Relaxed structures from a DFT study of interstitial H near the interface of HfO2/SiO2 on Si(001)

They can include metastable forms and reference structures, such as a clean host or a free molecule. Learned potentials proposed many of the starting structures, and made any amorphous part.

A periodic cell (H5Hf33O130Si122, charge +1), relaxed in r2SCAN:
290
Lattice="10.8885 0 0 0 10.8885 0 1.0762 -0.3654 37.9438" pbc="T T T"
O 2.847 2.752 0.141
O 8.307 8.138 0.191
Si 9.457 9.287 0.237
Si 4.031 3.873 0.264
Si 1.585 1.752 0.397
Si 1.998 7.062 0.352
Si 4.093 9.407 0.385
Si 7.51 1.818 0.541
Si 7.195 6.988 0.471
Si 9.178 3.601 0.577
Si 0.235 8.164 1.516
Si 2.819 0.07 1.587
Si 5.671 2.799 1.627
Si 8.482 0.041 1.688
Si 3.026 5.483 1.698
Si 5.623 8.215 1.711
Si 0.092 2.786 1.83
Si 8.302 5.403 1.773
Si 4.263 1.398 2.946
Si 1.552 4.181 3.042
Si 9.776 6.816 2.969
Si 1.52 9.55 2.97
Si 7.024 9.596 3.011
Si 6.918 4.124 3.133
Si 4.334 6.828 3.102
Si 9.774 1.317 3.17
Si 2.918 2.759 4.344
Si 8.39 8.19 4.333
Si 5.618 0.047 4.351
Si 8.338 2.727 4.414
Si 0.204 5.511 4.411
Si 2.9 8.21 4.358
Si 0.246 -0.032 4.465
Si 5.634 5.489 4.506
Si 9.721 4.115 5.745
Si 4.271 9.567 5.732
Si 1.593 1.397 5.757
Si 6.965 1.383 5.751
Si 4.235 4.103 5.771
Si 1.554 6.866 5.754
Si 7.044 6.865 5.771
Si 9.718 9.52 5.763
Si 2.936 0.042 7.127
Si 8.345 0.018 7.082
Si 5.619 2.75 7.105
Si 0.201 2.753 7.102
Si 2.892 5.49 7.106
Si 8.378 5.479 7.126
Si 5.644 8.214 7.107
Si 11.074 8.178 7.13
Si 9.698 1.386 8.44
Si 4.292 1.405 8.494
Si 1.544 4.137 8.47
Si 6.979 4.114 8.453
Si 4.274 6.831 8.46
Si 9.728 6.826 8.509
Si 1.549 9.553 8.46
Si 7.008 9.57 8.474
Si 11.041 0.006 9.791
Si 5.673 0.05 9.836
Si 2.934 2.805 9.817
Si 8.333 2.751 9.802
Si 5.623 5.461 9.826
Si 2.916 8.195 9.819
Si 8.347 8.197 9.844
Si 11.076 5.463 9.865
Si 1.535 1.402 11.051
Si 6.989 1.431 11.227
Si 9.667 4.099 11.18
Si 1.555 6.845 11.201
Si 6.978 6.819 11.181
Si 4.308 9.567 11.15
Si 9.688 9.561 11.222
Si 4.289 4.136 11.253
Si 2.932 0.102 12.381
Si 11.04 2.668 12.425
Si 8.341 0.063 12.6
Si 5.65 2.769 12.646
Si 2.928 5.534 12.593
Si 8.3 5.457 12.56
Si 5.604 8.144 12.556
Si 11.094 8.223 12.561
Si 1.514 4.044 13.709
Si 1.649 9.633 13.753
Si 9.773 1.344 13.941
Si 4.228 1.354 13.896
Si 9.757 6.784 13.875
Si 6.783 9.7 13.874
Si 6.995 4.133 14.046
Si 4.215 6.925 14.048
H 7.861 9.094 14.993
Si 2.596 2.532 15.082
Si 10.938 5.174 15.082
Si 0.54 0.187 15.194
Si 8.71 2.973 15.211
Si 3.25 8.783 15.225
Si 5.017 10.457 15.229
Si 5.823 5.788 15.31
O 1.539 1.406 15.63
Si 8.398 7.647 15.567
O 9.812 4.112 15.681
O 6.994 6.891 15.687
H 0.816 5.836 16.159
O 3.077 3.331 16.407
O 8.196 2.173 16.535
H 5.461 -0.016 16.587
O 11.191 10.229 16.583
O 5.151 5.45 16.746
O 2.488 8.657 16.693
O 8.966 7.974 17.032
Si 1.295 9.367 17.57
O 6.532 3.585 17.871
Si 7.887 2.71 18.041
Si 2.639 3.366 17.973
O 10.11 5.868 18.049
O 1.113 3.947 18.094
Si 5.359 4.665 18.145
Si 9.867 7.442 18.303
O 11.269 8.234 18.271
O 9.273 3.433 18.516
O 2.739 1.879 18.567
O 3.875 4.203 18.633
Si 10.557 4.44 18.706
O 1.984 10.275 18.704
O 7.433 1.51 18.993
O 5.984 5.586 19.312
Si 2.111 0.771 19.554
O 9.046 7.702 19.684
O 0.617 1.31 19.912
O 6.713 10.059 19.998
Si 7.568 0.539 20.275
O 10.777 4.696 20.267
O 9.176 0.282 20.406
Si 6.423 5.197 20.833
O 2.981 0.579 20.888
Si 10.426 1.046 21.068
O 7.867 4.531 21.076
Si 9.227 7.99 21.282
O 5.312 4.165 21.446
Hf 6.026 8.808 21.35
O 6.428 6.67 21.528
O 10.398 8.964 21.595
O 7.13 1.191 21.674
O 3.274 5.756 21.671
O 10.05 2.418 21.918
Hf 9.738 4.458 21.876
O 4.171 8.226 21.858
O 9.356 6.58 22.123
O 7.891 8.579 22.093
O 2.885 3.138 22.174
Si 3.914 4.367 22.205
O 1.574 7.701 22.154
O 11.072 0.284 22.344
Si 3.039 7.189 22.372
O 5.407 10.288 22.596
Hf 3.184 1.039 22.813
Hf 0.725 9.237 23.141
O 11.318 4.816 23.165
O 2.614 9.955 23.295
Hf 7.605 6.647 23.371
Hf 6.608 0.849 23.565
O 4.936 1.965 23.6
O 1.617 1.815 23.744
O 6.493 5.014 23.826
O 3.862 4.605 23.86
Hf 10.461 1.537 23.978
O 8.434 1.986 24.024
O 8.883 4.863 23.97
O 3.374 7.217 24.047
O 5.9 7.629 24.045
Hf 1.871 3.829 24.193
Hf 4.457 9.204 24.152
O 11.49 7.828 24.668
O 10.659 10.597 24.741
Hf 10.454 6.036 24.754
O 8.76 7.461 24.81
O 6.241 10.15 24.91
Hf 7.522 3.608 25.029
Hf 5.059 5.928 24.993
O 3.738 0.341 25.062
O 11.023 3.074 25.269
O 1.404 5.482 25.482
O 6.605 1.673 25.567
Hf 4.565 2.204 25.741
O 2.739 3.012 25.913
O 5.607 4.016 25.934
Hf 2.178 7.319 26.024
O 3.736 8.777 26.046
O 6.722 6.273 26.324
O 3.782 6.028 26.515
O 8.619 9.774 26.536
O 9.813 5.995 26.624
Hf 6.836 -0.245 26.78
Hf 8.316 7.592 26.805
Hf 10.537 10.422 26.802
O 1.47 0.778 26.853
O 8.014 3.761 26.917
O 1.297 9.121 26.877
Hf 3.033 10.478 26.918
O 9.937 1.455 27.037
Hf 0.953 2.716 27.173
O 4.707 0.888 27.362
O 6.513 8.811 27.567
Hf 6.526 4.92 27.901
O 9.989 7.948 28.032
O 1.965 6.906 28.08
O 7.282 1.133 28.208
O 10.405 3.913 28.213
O 2.256 3.791 28.328
Hf 8.892 2.495 28.388
O 4.92 3.666 28.45
Hf 3.395 5.47 28.502
O 8.038 6.177 28.555
Hf 9.97 5.853 28.763
O 5.24 6.386 28.855
O 2.783 9.726 28.874
O 10.633 10.337 28.88
Hf 0.85 8.514 28.985
Hf 5.61 1.883 29.213
O 0.935 1.867 29.349
O 7.311 3.472 29.409
Hf 5.775 8.328 29.397
O 5.421 10.485 29.664
O 3.74 1.511 29.903
O 11.085 6.937 30.121
Hf 2.363 2.969 30.209
O 9.291 1.887 30.283
O 2.918 5.114 30.386
O 7.39 8.204 30.373
Hf 3.619 10.367 30.527
Hf 10.908 0.492 30.593
O 9.543 4.674 30.74
O 4.41 8.473 30.894
O 0.93 9.366 30.891
O 5.857 2.508 31.242
Hf 7.935 3.25 31.4
O 1.951 0.865 31.607
O 1.058 3.694 31.656
Si 7.716 8.406 31.942
Si 10.581 4.512 31.959
O 3.504 3.382 32.077
O 7.074 4.933 32.072
Hf 11.168 7.871 32.139
O 9.176 7.843 32.208
O 9.885 0.093 32.281
O 2.398 7.217 32.261
O 7.465 9.954 32.313
Si 4.835 2.602 32.513
Hf 2.519 5.19 32.461
O 7.811 1.71 32.632
O 11.239 5.819 32.628
O 3.214 9.842 32.702
O 6.502 7.593 32.758
Si 8.411 0.248 32.92
O 4.265 1.119 32.891
O 4.723 5.946 32.945
Si 2.75 0.479 32.995
Hf 4.059 7.957 32.959
O 9.755 3.6 33.06
Si 6.373 5.94 33.088
O 5.443 3.323 33.845
O 11.2 8.728 33.928
O 1.923 0.783 34.313
O 2.431 5.202 34.425
O 8.259 0.07 34.546
O 7.182 5.836 34.503
Si 9.975 3.446 34.718
O 3.413 7.623 34.819
O 11.5 2.891 35.063
O 9.254 7.474 35.239
O 3.481 2.547 35.329
O 8.78 2.52 35.255
O 9.635 4.92 35.278
Si 1.948 1.967 35.43
Si 5.107 2.805 35.367
Si 2.435 6.46 35.435
Si 10.751 8.146 35.352
Si 7.804 1.25 35.547
O 6.191 1.577 35.524
Si 8.482 6.066 35.46
O 11.818 6.993 35.738
O 5.431 3.818 36.609
O 10.795 9.238 36.591
O 1.849 1.283 36.9
O 2.861 5.89 36.903
O 7.858 6.003 36.963
O 8.148 0.79 37.051
H 5.818 9.615 37.12
H 10.75 3.667 37.199
O 4.084 7.907 37.866

A periodic cell (H5Hf33O130Si122, charge -1), relaxed in r2SCAN:
290
Lattice="10.8885 0 0 0 10.8885 0 1.0762 -0.3654 37.9438" pbc="T T T"
O 2.837 2.742 0.114
O 8.297 8.125 0.162
Si 9.446 9.276 0.245
Si 4.02 3.863 0.274
Si 1.579 1.743 0.406
Si 1.985 7.053 0.364
Si 4.078 9.395 0.393
Si 7.184 6.981 0.477
Si 7.495 1.805 0.555
Si 9.163 3.586 0.584
Si 0.222 8.153 1.524
Si 2.807 0.059 1.594
Si 5.656 2.787 1.636
Si 8.467 0.027 1.696
Si 3.013 5.472 1.705
Si 5.61 8.205 1.715
Si 0.082 2.775 1.833
Si 8.289 5.394 1.774
Si 4.248 1.387 2.956
Si 9.761 6.804 2.977
Si 1.506 9.541 2.98
Si 7.008 9.584 3.021
Si 6.906 4.115 3.139
Si 1.538 4.17 3.051
Si 4.322 6.818 3.11
Si 9.762 1.307 3.175
Si 8.374 8.176 4.341
Si 5.603 0.036 4.362
Si 2.902 2.748 4.354
Si 8.324 2.717 4.423
Si 0.189 5.5 4.42
Si 2.887 8.2 4.368
Si 0.23 -0.042 4.475
Si 5.622 5.479 4.515
Si 4.256 9.557 5.746
Si 1.578 1.386 5.768
Si 6.95 1.375 5.761
Si 4.222 4.093 5.777
Si 9.706 4.105 5.758
Si 1.538 6.858 5.763
Si 7.032 6.852 5.785
Si 9.697 9.508 5.769
Si 2.919 0.032 7.141
Si 8.325 0.005 7.093
Si 5.602 2.742 7.116
Si 11.073 2.739 7.115
Si 2.878 5.48 7.112
Si 8.364 5.466 7.144
Si 5.633 8.206 7.119
Si 11.052 8.17 7.137
Si 4.279 1.396 8.508
Si 9.68 1.37 8.451
Si 1.532 4.127 8.477
Si 6.964 4.099 8.471
Si 4.261 6.821 8.464
Si 9.712 6.822 8.526
Si 1.52 9.545 8.466
Si 6.99 9.563 8.495
Si 11.012 -0.011 9.811
Si 8.31 2.72 9.819
Si 2.921 2.796 9.831
Si 5.613 5.459 9.837
Si 2.898 8.191 9.808
Si 5.651 0.045 9.86
Si 11.07 5.454 9.873
Si 8.331 8.19 9.868
Si 1.514 1.391 11.06
Si 9.647 4.088 11.168
Si 1.56 6.84 11.201
Si 6.942 6.826 11.204
Si 4.276 9.546 11.151
Si 6.996 1.388 11.27
Si 4.287 4.125 11.263
Si 9.667 9.553 11.261
Si 2.902 0.083 12.392
Si 11.014 2.663 12.427
Si 8.317 5.468 12.541
Si 2.942 5.537 12.602
Si 5.592 8.205 12.568
Si 11.07 8.171 12.564
Si 8.267 -0.027 12.678
Si 5.653 2.763 12.657
Si 1.487 4.066 13.69
Si 1.602 9.611 13.759
Si 4.233 1.327 13.892
Si 9.741 1.32 13.925
Si 9.664 6.837 13.899
Si 6.999 4.17 14.029
Si 4.243 6.936 14.051
Si 6.912 9.459 14.066
Si 2.587 2.533 15.027
Si 10.889 5.221 15.034
Si 0.502 0.191 15.197
Si 8.711 2.992 15.17
Si 3.243 8.79 15.207
Si 5.053 10.413 15.178
Si 5.954 5.908 15.313
H 9.367 9.299 15.265
Si 8.394 8.103 15.443
O 1.523 1.424 15.58
O 9.829 4.101 15.673
O 7.127 6.942 15.686
H 0.801 5.842 16.117
O 3.08 3.328 16.367
O 8.185 2.212 16.515
H 5.352 -0.043 16.576
O 5.228 5.482 16.727
O 2.479 8.664 16.695
O 11.241 10.339 16.662
O 8.827 7.998 17.091
Si 1.294 9.375 17.57
Si 2.653 3.376 17.921
O 6.541 3.586 17.95
Si 7.911 2.728 18.016
O 1.131 3.961 18.092
Si 5.375 4.692 18.109
O 10.118 5.9 18.055
Si 9.802 7.485 18.235
O 11.23 8.265 18.264
O 2.751 1.891 18.545
O 9.29 3.448 18.523
O 3.886 4.219 18.59
Si 10.569 4.473 18.661
O 2.01 10.241 18.752
O 7.503 1.508 18.979
O 5.959 5.606 19.323
Si 2.131 0.772 19.514
O 9.06 7.69 19.71
O 0.639 1.321 19.901
O 6.744 10.069 20.001
O 10.787 4.694 20.248
Si 7.601 0.552 20.258
O 9.199 0.27 20.453
Si 6.41 5.189 20.817
O 3.002 0.615 20.871
Si 10.463 1.049 21.056
O 7.861 4.544 21.101
Si 9.234 7.975 21.281
Hf 6.048 8.789 21.301
O 5.311 4.151 21.453
O 6.404 6.65 21.549
O 7.136 1.21 21.656
O 3.282 5.763 21.677
O 10.364 8.976 21.668
Hf 9.752 4.463 21.83
O 10.072 2.413 21.926
O 4.194 8.233 21.916
O 7.877 8.545 22.095
O 2.865 3.155 22.179
Si 3.914 4.367 22.201
O 9.378 6.574 22.153
O 1.586 7.715 22.153
O 11.141 0.3 22.332
Si 3.045 7.191 22.381
O 5.458 10.258 22.577
Hf 3.167 1.046 22.78
Hf 0.738 9.248 23.144
O 11.315 4.814 23.166
O 2.638 9.966 23.293
Hf 7.601 6.62 23.355
Hf 6.613 0.847 23.53
O 4.928 1.946 23.578
O 1.628 1.825 23.764
O 6.488 4.991 23.843
O 3.867 4.595 23.863
Hf 10.47 1.548 23.953
O 8.44 1.977 24.025
O 8.88 4.856 23.987
O 3.367 7.202 24.058
O 5.905 7.6 24.08
Hf 4.479 9.188 24.123
Hf 1.871 3.836 24.189
Hf 10.449 6.042 24.733
O 11.491 7.835 24.67
O 10.661 10.608 24.734
O 8.747 7.454 24.808
O 6.246 10.147 24.899
Hf 7.53 3.6 25.029
Hf 5.06 5.915 25.002
O 3.742 0.341 25.079
O 11.02 3.07 25.27
O 1.396 5.485 25.48
O 6.6 1.668 25.551
Hf 4.56 2.196 25.717
O 2.741 3.018 25.919
O 5.61 4.006 25.959
Hf 2.179 7.32 26.017
O 3.736 8.775 26.032
O 6.718 6.27 26.344
O 3.777 6.022 26.522
O 8.625 9.771 26.53
O 9.812 5.998 26.617
Hf 6.845 -0.239 26.758
Hf 8.316 7.585 26.793
Hf 10.544 10.424 26.789
O 1.475 0.776 26.856
O 8.015 3.756 26.925
O 1.301 9.123 26.875
Hf 3.044 10.476 26.906
O 9.941 1.452 27.044
Hf 0.957 2.715 27.162
O 4.708 0.904 27.365
O 6.506 8.827 27.564
Hf 6.525 4.914 27.906
O 9.99 7.947 28.029
O 1.964 6.908 28.079
O 7.281 1.134 28.201
O 10.407 3.912 28.21
O 2.25 3.796 28.329
Hf 8.894 2.494 28.386
O 4.913 3.683 28.483
Hf 3.397 5.472 28.503
O 8.043 6.168 28.561
Hf 9.974 5.853 28.752
O 5.238 6.397 28.858
O 2.79 9.721 28.873
O 10.635 10.335 28.875
Hf 0.851 8.512 28.98
Hf 5.607 1.88 29.208
O 0.934 1.866 29.352
O 7.31 3.464 29.412
Hf 5.768 8.338 29.389
O 5.419 10.496 29.674
O 3.734 1.512 29.901
O 11.085 6.936 30.117
Hf 2.363 2.973 30.205
O 9.291 1.881 30.282
O 2.909 5.118 30.388
O 7.385 8.208 30.364
Hf 3.613 10.37 30.528
Hf 10.907 0.489 30.587
O 9.543 4.667 30.739
O 4.41 8.478 30.895
O 0.929 9.362 30.889
O 5.855 2.502 31.243
Hf 7.934 3.245 31.399
O 1.948 0.858 31.606
O 1.056 3.688 31.657
Si 7.713 8.401 31.934
Si 10.578 4.505 31.959
O 3.503 3.381 32.072
O 7.069 4.929 32.066
Hf 11.167 7.868 32.138
O 9.174 7.836 32.192
O 9.884 0.088 32.277
O 2.394 7.214 32.258
O 7.466 9.948 32.311
Si 4.832 2.599 32.514
Hf 2.515 5.185 32.462
O 7.81 1.702 32.624
O 11.236 5.815 32.624
O 6.501 7.588 32.75
O 3.209 9.838 32.705
Si 8.411 0.243 32.921
O 4.259 1.115 32.883
O 4.721 5.944 32.939
Si 2.744 0.475 32.996
Hf 4.054 7.954 32.96
O 9.751 3.595 33.058
Si 6.371 5.935 33.085
O 5.438 3.318 33.845
O 11.186 8.727 33.922
O 1.914 0.778 34.31
O 2.434 5.201 34.421
O 8.255 0.065 34.543
O 7.178 5.831 34.497
Si 9.97 3.441 34.722
O 3.408 7.617 34.813
O 11.496 2.886 35.052
O 8.771 2.514 35.242
O 9.245 7.468 35.222
O 3.474 2.54 35.312
O 9.627 4.917 35.27
Si 1.943 1.959 35.435
Si 5.101 2.799 35.373
Si 2.43 6.456 35.44
Si 10.741 8.144 35.353
O 6.184 1.568 35.511
Si 8.474 6.062 35.465
Si 7.798 1.243 35.553
O 11.809 6.984 35.713
O 5.426 3.81 36.608
O 10.79 9.229 36.588
O 1.844 1.272 36.896
O 2.847 5.886 36.902
O 8.142 0.784 37.049
O 7.846 5.999 36.958
H 5.796 9.601 37.121
H 10.72 3.636 37.193
O 4.071 7.894 37.856

A periodic cell (H5Hf33O130Si122, charge +1), relaxed in r2SCAN:
290
Lattice="10.8885 0 0 0 10.8885 0 1.0762 -0.3654 37.9438" pbc="T T T"
O 2.856 2.733 0.135
O 8.318 8.116 0.191
Si 9.464 9.27 0.249
Si 4.037 3.857 0.271
Si 1.592 1.736 0.401
Si 2.006 7.048 0.359
Si 4.104 9.389 0.4
Si 7.515 1.8 0.55
Si 7.202 6.972 0.48
Si 9.185 3.582 0.587
Si 0.244 8.147 1.527
Si 2.826 0.053 1.596
Si 5.677 2.781 1.637
Si 8.486 0.022 1.699
Si 3.031 5.465 1.705
Si 5.633 8.197 1.726
Si 0.102 2.767 1.839
Si 8.309 5.385 1.782
Si 4.272 1.379 2.959
Si 9.786 6.795 2.982
Si 1.53 9.532 2.983
Si 7.034 9.575 3.03
Si 6.928 4.103 3.144
Si 1.562 4.16 3.055
Si 4.343 6.806 3.114
Si 9.784 1.297 3.18
Si 5.628 0.027 4.368
Si 2.929 2.739 4.36
Si 8.348 2.706 4.428
Si 0.214 5.491 4.426
Si 2.912 8.19 4.372
Si 8.403 8.168 4.352
Si 5.645 5.468 4.519
Si 0.256 10.837 4.478
Si 4.284 9.543 5.75
Si 1.606 1.373 5.773
Si 6.979 1.362 5.77
Si 4.249 4.082 5.787
Si 9.733 4.092 5.761
Si 1.567 6.847 5.77
Si 7.057 6.837 5.789
Si 9.733 9.499 5.781
Si 2.948 0.018 7.146
Si 8.358 -0.005 7.102
Si 0.212 2.728 7.119
Si 5.633 2.73 7.125
Si 8.391 5.45 7.15
Si 2.908 5.472 7.123
Si 5.66 8.19 7.124
Si 0.203 8.16 7.151
Si 4.31 1.38 8.512
Si 9.714 1.36 8.463
Si 1.558 4.116 8.482
Si 6.996 4.083 8.486
Si 4.292 6.809 8.482
Si 9.741 6.807 8.526
Si 1.567 9.529 8.488
Si 7.024 9.543 8.495
Si 11.051 -0.022 9.82
Si 8.344 2.706 9.839
Si 2.949 2.784 9.828
Si 2.947 8.18 9.847
Si 5.686 0.023 9.856
Si 5.644 5.444 9.853
Si 11.095 5.445 9.877
Si 8.363 8.172 9.871
Si 1.558 1.377 11.068
Si 9.677 4.083 11.187
Si 1.581 6.822 11.212
Si 6.982 6.812 11.222
Si 4.347 9.536 11.19
Si 7.021 1.358 11.272
Si 4.31 4.107 11.266
Si 9.704 9.53 11.258
Si 2.961 0.084 12.4
Si 11.068 2.669 12.426
Si 5.662 2.714 12.645
Si 2.959 5.518 12.602
Si 8.34 5.459 12.578
Si 5.671 8.182 12.626
Si 11.105 8.172 12.578
Si 8.311 -0.052 12.68
Si 1.53 4.045 13.721
Si 1.663 9.607 13.749
Si 4.27 1.307 13.933
Si 9.792 1.297 13.9
Si 9.73 6.815 13.94
Si 6.967 4.131 14.024
Si 4.241 6.928 14.046
Si 6.994 9.476 14.157
Si 2.627 2.522 15.074
Si 8.748 3.011 15.065
Si 10.94 5.19 15.082
Si 0.572 0.183 15.178
Si 3.267 8.777 15.234
Si 5.087 10.4 15.246
Si 5.833 5.791 15.32
Si 8.241 7.845 15.468
O 1.558 1.406 15.623
O 9.828 4.072 15.679
O 7.062 6.761 15.779
H 0.827 5.794 16.184
O 3.067 3.335 16.411
H 5.371 -0.048 16.645
H 8.506 1.199 16.569
O 8.21 2.122 16.556
O 11.183 10.271 16.589
O 5.088 5.438 16.726
O 2.473 8.664 16.696
O 8.908 8.113 16.954
Si 1.277 9.376 17.559
O 6.535 3.611 17.788
Si 2.611 3.379 17.964
O 10.035 5.928 17.994
Si 7.864 2.796 18.13
O 1.096 4.006 18.088
Si 5.324 4.677 18.118
Si 9.778 7.521 18.207
O 11.215 8.26 18.236
O 9.27 3.486 18.471
O 2.68 1.896 18.566
O 3.867 4.184 18.641
Si 10.546 4.538 18.672
O 1.963 10.272 18.711
O 7.431 1.541 18.994
O 5.98 5.562 19.291
Si 2.075 0.772 19.548
O 8.988 7.759 19.625
O 0.573 1.301 19.9
O 6.667 10.097 19.985
O 10.735 4.764 20.237
Si 7.532 0.556 20.293
O 9.135 0.296 20.408
Si 6.405 5.196 20.821
O 2.944 0.597 20.887
O 7.845 4.51 21.035
Si 10.394 1.056 21.067
Si 9.193 8.009 21.225
Hf 5.995 8.819 21.331
O 5.292 4.172 21.439
O 6.41 6.675 21.502
O 10.375 8.963 21.568
O 7.087 1.234 21.668
O 3.258 5.768 21.657
O 4.146 8.238 21.839
O 10.031 2.44 21.899
Hf 9.72 4.483 21.859
O 9.306 6.593 22.064
O 1.551 7.707 22.144
O 7.864 8.602 22.058
O 2.864 3.152 22.172
Si 3.895 4.381 22.198
O 11.023 0.289 22.344
Si 3.018 7.2 22.36
O 5.391 10.297 22.586
Hf 3.159 1.05 22.81
O 11.301 4.833 23.148
Hf 0.694 9.24 23.124
O 2.585 9.965 23.284
Hf 7.59 6.675 23.352
Hf 6.583 0.863 23.568
O 4.914 1.978 23.598
O 1.587 1.825 23.729
O 6.481 5.038 23.807
O 3.843 4.623 23.851
O 8.868 4.883 23.942
Hf 10.436 1.547 23.981
O 8.411 1.998 24.009
O 3.357 7.233 24.034
O 5.882 7.647 24.024
Hf 4.432 9.219 24.142
Hf 1.851 3.84 24.181
O 11.47 7.835 24.657
O 10.64 10.607 24.738
Hf 10.437 6.042 24.751
O 8.747 7.473 24.795
O 6.218 10.163 24.906
Hf 7.503 3.626 25.014
Hf 5.045 5.943 24.98
O 3.715 0.351 25.051
O 11.003 3.091 25.26
O 1.39 5.492 25.471
O 6.588 1.686 25.558
Hf 4.548 2.215 25.742
O 2.721 3.02 25.898
O 5.591 4.029 25.911
Hf 2.162 7.329 26.015
O 3.72 8.787 26.035
O 6.709 6.282 26.31
O 3.768 6.04 26.503
O 8.601 9.782 26.529
O 9.795 6.002 26.617
Hf 6.814 -0.241 26.779
O 1.455 0.787 26.845
Hf 8.302 7.601 26.797
Hf 10.52 10.43 26.799
O 7.999 3.77 26.901
O 1.281 9.128 26.869
Hf 3.015 10.484 26.913
O 9.923 1.465 27.026
Hf 0.939 2.725 27.167
O 4.696 0.887 27.352
O 6.501 8.813 27.561
Hf 6.513 4.926 27.889
O 9.974 7.955 28.024
O 1.952 6.915 28.07
O 7.27 1.141 28.198
O 10.39 3.923 28.204
O 2.246 3.796 28.318
Hf 8.878 2.504 28.381
O 4.912 3.662 28.425
Hf 3.38 5.478 28.492
O 8.022 6.187 28.545
Hf 9.954 5.861 28.762
O 5.227 6.388 28.844
O 2.768 9.734 28.868
O 10.62 10.344 28.874
Hf 0.836 8.521 28.982
Hf 5.601 1.889 29.209
O 0.924 1.876 29.34
O 7.301 3.484 29.4
Hf 5.766 8.329 29.395
O 5.413 10.488 29.653
O 3.731 1.516 29.893
O 11.074 6.943 30.112
Hf 2.355 2.975 30.203
O 9.28 1.893 30.272
O 2.913 5.116 30.376
O 7.38 8.204 30.371
Hf 3.611 10.371 30.521
Hf 10.899 0.499 30.588
O 9.536 4.68 30.736
O 4.401 8.477 30.886
O 0.916 9.371 30.886
O 5.849 2.516 31.234
Hf 7.927 3.256 31.397
O 1.942 0.87 31.599
O 1.051 3.7 31.648
Si 7.709 8.409 31.941
Si 10.574 4.516 31.956
O 3.498 3.386 32.07
O 7.068 4.937 32.072
Hf 11.162 7.877 32.143
O 9.171 7.848 32.202
O 9.877 0.101 32.273
O 2.393 7.22 32.255
O 7.459 9.959 32.305
Si 4.828 2.605 32.51
Hf 2.514 5.193 32.459
O 7.803 1.714 32.622
O 11.233 5.824 32.623
O 3.204 9.845 32.692
O 6.497 7.598 32.758
Si 8.403 0.253 32.917
O 4.258 1.12 32.874
O 4.718 5.951 32.941
Si 2.742 0.483 32.988
Hf 4.052 7.96 32.96
O 9.752 3.602 33.056
Si 6.369 5.944 33.091
O 5.438 3.32 33.843
O 11.192 8.727 33.931
O 1.919 0.784 34.308
O 2.43 5.204 34.419
O 8.255 0.071 34.539
O 7.178 5.839 34.505
Si 9.974 3.445 34.719
O 3.407 7.622 34.815
O 11.499 2.889 35.06
O 8.778 2.517 35.248
O 9.249 7.471 35.239
O 3.48 2.544 35.324
O 9.632 4.919 35.274
Si 1.947 1.963 35.433
Si 5.106 2.8 35.37
Si 2.433 6.458 35.438
Si 10.746 8.142 35.359
O 6.19 1.573 35.519
Si 8.478 6.063 35.466
Si 7.804 1.247 35.55
O 11.815 6.986 35.73
O 5.433 3.809 36.613
O 10.798 9.228 36.599
O 1.853 1.275 36.9
O 2.862 5.887 36.901
O 7.858 5.994 36.968
O 8.153 0.785 37.051
H 5.831 9.597 37.135
H 10.751 3.643 37.205
O 4.098 7.888 37.872
